Relaxed structures: Cu9Al4 with Co on 7 of 36 Cu sites

The cell and atoms relaxed within their starting symmetry. The learned potential PET-MAD chose the sites of any additives.

The crystal (Al16Co7Cu29), relaxed in r2SCAN:
{"group": "R3m", "cell": {"a": 12.142, "c": 14.877}, "sites": [["Al", "3a", 0, 0, 0.8793], ["Al", "9b", 0.0771, 0.1543, 0.0404], ["Al", "9b", 0.0993, 0.5496, 0.3636], ["Al", "9b", 0.1808, 0.0904, 0.2788], ["Al", "18c", 0.0073, 0.3666, 0.1791], ["Co", "3a", 0, 0, 0.1682], ["Co", "9b", 0.1034, 0.5517, 0.5526], ["Co", "9b", 0.221, 0.442, 0.6084], ["Cu", "3a", 0, 0, 0.3952], ["Cu", "3a", 0, 0, 0.6726], ["Cu", "9b", 0.0715, 0.143, 0.536], ["Cu", "9b", 0.0974, 0.5487, 0.0482], ["Cu", "9b", 0.1015, 0.5507, 0.8654], ["Cu", "9b", 0.1889, 0.0944, 0.7771], ["Cu", "9b", 0.2147, 0.4294, 0.2841], ["Cu", "9b", 0.2148, 0.4295, 0.7856], ["Cu", "9b", 0.2176, 0.4353, 0.109], ["Cu", "18c", 0.0075, 0.3634, 0.6771]]}
